Relaxed structures: P-4m2 InGaP2(100) [zincblende (110)] on P4/nmm BaZrN2(001)

3 cells of InGaP2(100) on 4 of BaZrN2(001), with [001] along [110]; the film is strained by +3.1% and −1.5% in the plane and −0.8% along its normal. The learned potential PET-MAD placed the film on the substrate, for up to three pairs of terminations. DFT then relaxed up to 6 Å on each side of the interface, with the rest of the substrate held and the rest of the film rigid, and the same atoms of each slab alone.

The interface (24 Ba, 18 Ga, 18 In, 48 N, 36 P and 24 Zr atoms), relaxed in r2SCAN+rVV10:
168
Lattice="4.1627 4.1627 0 -8.3253 8.3253 0 0 0 61.44" pbc="T T F"
Ba 0.007 2.078 6.705
Ba -4.155 6.241 6.705
Ba 0.008 6.241 6.705
Ba -4.155 10.404 6.705
N -2.085 4.157 7.053
N 2.077 4.157 7.053
N -6.248 8.32 7.053
N -2.086 8.32 7.053
Zr -2.081 4.161 9.029
Zr 2.082 4.161 9.029
Zr -6.243 8.323 9.029
Zr -2.081 8.323 9.029
N 0.002 4.159 9.763
N -2.082 6.242 9.766
N 2.081 6.242 9.766
N -4.16 8.322 9.763
N 0.002 8.322 9.763
N -6.244 10.404 9.766
N -2.082 10.404 9.766
N -4.16 12.485 9.763
Zr 0 2.081 10.486
Zr -4.163 6.244 10.486
Zr 0 6.244 10.486
Zr -4.163 10.406 10.486
N 0 2.081 12.476
N -4.163 6.244 12.476
N 0 6.244 12.476
N -4.163 10.407 12.476
Ba -2.081 4.163 12.659
Ba 2.081 4.163 12.659
Ba -6.244 8.325 12.659
Ba -2.081 8.325 12.659
Ba 0 2.081 15.203
Ba -4.163 6.244 15.203
Ba 0 6.244 15.203
Ba -4.163 10.407 15.203
N -2.081 4.163 15.386
N 2.081 4.163 15.386
N -6.244 8.325 15.386
N -2.081 8.325 15.386
Zr -2.081 4.163 17.378
Zr 2.081 4.163 17.378
Zr -6.244 8.325 17.378
Zr -2.081 8.325 17.378
N 0 0 18.112
N -2.081 2.081 18.112
N 2.081 2.081 18.112
N -4.163 4.163 18.112
N 0 4.163 18.112
N -6.244 6.244 18.112
N -2.081 6.244 18.112
N -4.163 8.325 18.112
Zr 0 2.081 18.846
Zr -4.163 6.244 18.846
Zr 0 6.244 18.846
Zr -4.163 10.407 18.846
N 0 2.081 20.837
N -4.163 6.244 20.837
N 0 6.244 20.837
N -4.163 10.407 20.837
Ba -2.081 4.163 21.02
Ba 2.081 4.163 21.02
Ba -6.244 8.325 21.02
Ba -2.081 8.325 21.02
Ba 0 2.081 23.565
Ba -4.163 6.244 23.565
Ba 0 6.244 23.565
Ba -4.163 10.407 23.565
N -2.081 4.163 23.748
N 2.081 4.163 23.748
N -6.244 8.325 23.748
N -2.081 8.325 23.748
Zr -2.083 4.162 25.748
Zr 2.081 4.165 25.748
Zr -6.249 8.32 25.742
Zr -2.079 8.325 25.749
N 2.074 2.078 26.436
N 0.002 4.163 26.448
N -4.166 8.318 26.435
N -0.001 0.002 26.474
N -2.081 2.084 26.466
N -4.16 4.164 26.468
N -6.242 6.242 26.471
N -2.081 6.246 26.451
Zr 0.002 2.089 27.213
Zr -4.157 6.247 27.214
Zr -0.005 6.239 27.213
Zr -4.175 10.394 27.194
N 0.035 2.106 29.185
N -4.149 6.282 29.186
N 0.029 6.262 29.181
N -4.214 10.345 29.153
Ba -6.25 8.32 29.492
Ba -2.163 4.08 29.607
Ba 2.078 4.165 29.62
Ba -2.085 8.339 29.624
P -1.609 1.837 32.571
P -4.38 4.607 32.572
P -7.156 7.385 32.599
Ga 0.517 1.196 33.3
Ga -5.019 6.734 33.3
Ga -2.303 3.913 33.393
In 1.493 4.96 34.686
In -1.257 7.709 34.687
In -4.051 10.491 34.694
P 1.748 2.43 34.841
P -3.786 7.965 34.841
P -1.039 5.177 34.867
P -1.566 1.873 36.743
P -4.344 4.65 36.743
P -7.116 7.426 36.739
Ga 0.782 1.449 36.807
Ga -2 4.216 36.827
Ga -4.767 6.998 36.807
P 1.746 2.414 38.755
In 1.49 4.933 38.755
P -1.029 5.189 38.755
In -1.285 7.708 38.755
P -3.805 7.964 38.755
In -4.06 10.483 38.755
Ga 0.801 1.458 40.731
P -1.542 1.888 40.731
Ga -1.974 4.233 40.731
P -4.317 4.663 40.731
Ga -4.75 7.008 40.731
P -7.092 7.439 40.731
P 1.746 2.414 42.706
In 1.49 4.933 42.707
P -1.029 5.189 42.706
In -1.285 7.708 42.707
P -3.805 7.964 42.706
In -4.06 10.483 42.707
Ga 0.801 1.458 44.682
P -1.542 1.888 44.683
Ga -1.974 4.233 44.682
P -4.317 4.663 44.683
Ga -4.75 7.008 44.682
P -7.092 7.439 44.683
P 1.746 2.414 46.658
In 1.49 4.933 46.658
P -1.029 5.189 46.658
In -1.285 7.708 46.658
P -3.805 7.964 46.658
In -4.06 10.483 46.658
Ga 0.801 1.458 48.634
P -1.542 1.888 48.634
Ga -1.974 4.233 48.634
P -4.317 4.663 48.634
Ga -4.75 7.008 48.634
P -7.092 7.439 48.634
P 1.73 2.384 50.617
In 1.487 4.917 50.584
P -1.045 5.159 50.617
In -1.288 7.692 50.584
P -3.82 7.934 50.617
In -4.063 10.467 50.584
Ga 0.798 1.442 52.635
P -1.549 1.871 52.607
Ga -1.978 4.217 52.635
P -4.324 4.646 52.607
Ga -4.753 6.993 52.635
P -7.099 7.421 52.607
In 1.211 4.638 54.133
In -1.564 7.414 54.133
In -4.339 10.189 54.133
P 1.619 2.269 54.713
P -1.156 5.045 54.713
P -3.932 7.82 54.713

The strained slab of P-4m2 InGaP2(100) [zincblende (110)] alone (18 Ga, 18 In and 36 P atoms), relaxed in r2SCAN+rVV10:
72
Lattice="4.1627 4.1627 0 -8.3253 8.3253 0 0 0 35.84" pbc="T T F"
P -1.632 1.815 6.851
P -4.408 4.59 6.851
P -7.183 7.364 6.851
Ga 0.504 1.176 7.565
Ga -2.272 3.952 7.565
Ga -5.046 6.726 7.564
In 1.478 4.927 8.945
In -1.297 7.702 8.945
In -4.072 10.477 8.945
P 1.738 2.411 9.122
P -1.037 5.186 9.122
P -3.812 7.962 9.121
P -1.59 1.859 11.012
P -4.366 4.634 11.012
P -7.141 7.409 11.012
Ga 0.76 1.434 11.08
Ga -2.015 4.209 11.08
Ga -4.79 6.984 11.08
P 1.718 2.397 13.021
In 1.463 4.916 13.021
P -1.057 5.172 13.021
In -1.312 7.691 13.021
P -3.832 7.947 13.021
In -4.087 10.467 13.021
Ga 0.774 1.442 14.997
P -1.569 1.872 14.997
Ga -2.002 4.217 14.997
P -4.344 4.647 14.997
Ga -4.777 6.992 14.997
P -7.119 7.422 14.997
P 1.718 2.397 16.972
In 1.463 4.916 16.973
P -1.057 5.172 16.972
In -1.312 7.691 16.973
P -3.832 7.947 16.972
In -4.087 10.467 16.973
Ga 0.774 1.442 18.948
P -1.569 1.872 18.949
Ga -2.002 4.217 18.948
P -4.344 4.647 18.949
Ga -4.777 6.992 18.948
P -7.119 7.422 18.949
P 1.718 2.397 20.924
In 1.463 4.916 20.924
P -1.057 5.172 20.924
In -1.312 7.691 20.924
P -3.832 7.947 20.924
In -4.087 10.467 20.924
Ga 0.774 1.442 22.9
P -1.569 1.872 22.9
Ga -2.002 4.217 22.9
P -4.344 4.647 22.9
Ga -4.777 6.992 22.9
P -7.119 7.422 22.9
In 1.46 4.901 24.85
In -1.315 7.676 24.85
In -4.09 10.451 24.85
P 1.703 2.367 24.884
P -1.072 5.143 24.884
P -3.847 7.918 24.884
Ga 0.77 1.426 26.901
P -1.576 1.855 26.873
Ga -2.005 4.201 26.901
P -4.351 4.63 26.873
Ga -4.78 6.976 26.901
P -7.126 7.405 26.873
In 1.184 4.622 28.399
In -1.591 7.397 28.399
In -4.366 10.172 28.399
P 1.591 2.253 28.979
P -1.184 5.028 28.979
P -3.959 7.803 28.979

The strained slab of P-4m2 InGaP2(100) [zincblende (110)] alone (18 Ga, 18 In and 36 P atoms), relaxed in r2SCAN+rVV10:
72
Lattice="4.1627 4.1627 0 -8.3253 8.3253 0 0 0 35.84" pbc="T T F"
P 0.527 3.815 6.866
P -2.248 6.59 6.866
P -5.023 9.365 6.866
In 2.898 3.411 7.437
In 0.123 6.186 7.436
In -2.652 8.961 7.436
Ga -0.287 3 8.935
Ga -3.062 5.775 8.935
Ga -5.837 8.55 8.935
P 0.138 0.65 8.962
P -2.637 3.425 8.962
P -5.412 6.2 8.962
In 3.172 3.686 10.977
P 0.642 3.931 10.959
In 0.397 6.461 10.977
P -2.133 6.706 10.959
In -2.378 9.236 10.977
P -4.908 9.481 10.959
P 0.141 0.654 12.94
Ga -0.292 2.999 12.939
P -2.634 3.429 12.94
Ga -3.067 5.774 12.939
P -5.41 6.204 12.94
Ga -5.842 8.549 12.939
In 3.172 3.698 14.915
P 0.653 3.954 14.915
In 0.397 6.473 14.915
P -2.122 6.729 14.915
In -2.378 9.249 14.915
P -4.897 9.504 14.915
P 0.141 0.654 16.891
Ga -0.292 2.999 16.891
P -2.634 3.429 16.891
Ga -3.067 5.774 16.891
P -5.41 6.204 16.891
Ga -5.842 8.549 16.891
In 3.172 3.698 18.867
P 0.653 3.954 18.866
In 0.397 6.473 18.867
P -2.122 6.729 18.866
In -2.378 9.249 18.867
P -4.897 9.504 18.866
P 0.141 0.654 20.843
Ga -0.292 2.999 20.842
P -2.634 3.429 20.843
Ga -3.067 5.774 20.842
P -5.41 6.204 20.843
Ga -5.842 8.549 20.842
In 3.172 3.698 22.819
P 0.653 3.954 22.818
In 0.397 6.473 22.819
P -2.122 6.729 22.818
In -2.378 9.249 22.819
P -4.897 9.504 22.818
P 0.118 0.635 24.823
Ga -0.307 2.986 24.758
P -2.657 3.41 24.823
Ga -3.082 5.761 24.758
P -5.432 6.186 24.823
Ga -5.857 8.536 24.758
P 0.67 3.96 26.717
P -2.106 6.735 26.717
P -4.881 9.51 26.717
In 3.185 3.699 26.887
In 0.41 6.474 26.887
In -2.365 9.25 26.887
Ga -0.552 2.74 28.287
Ga -3.327 5.515 28.287
Ga -6.102 8.29 28.287
P 0.076 0.592 28.98
P -2.699 3.367 28.98
P -5.474 6.143 28.98
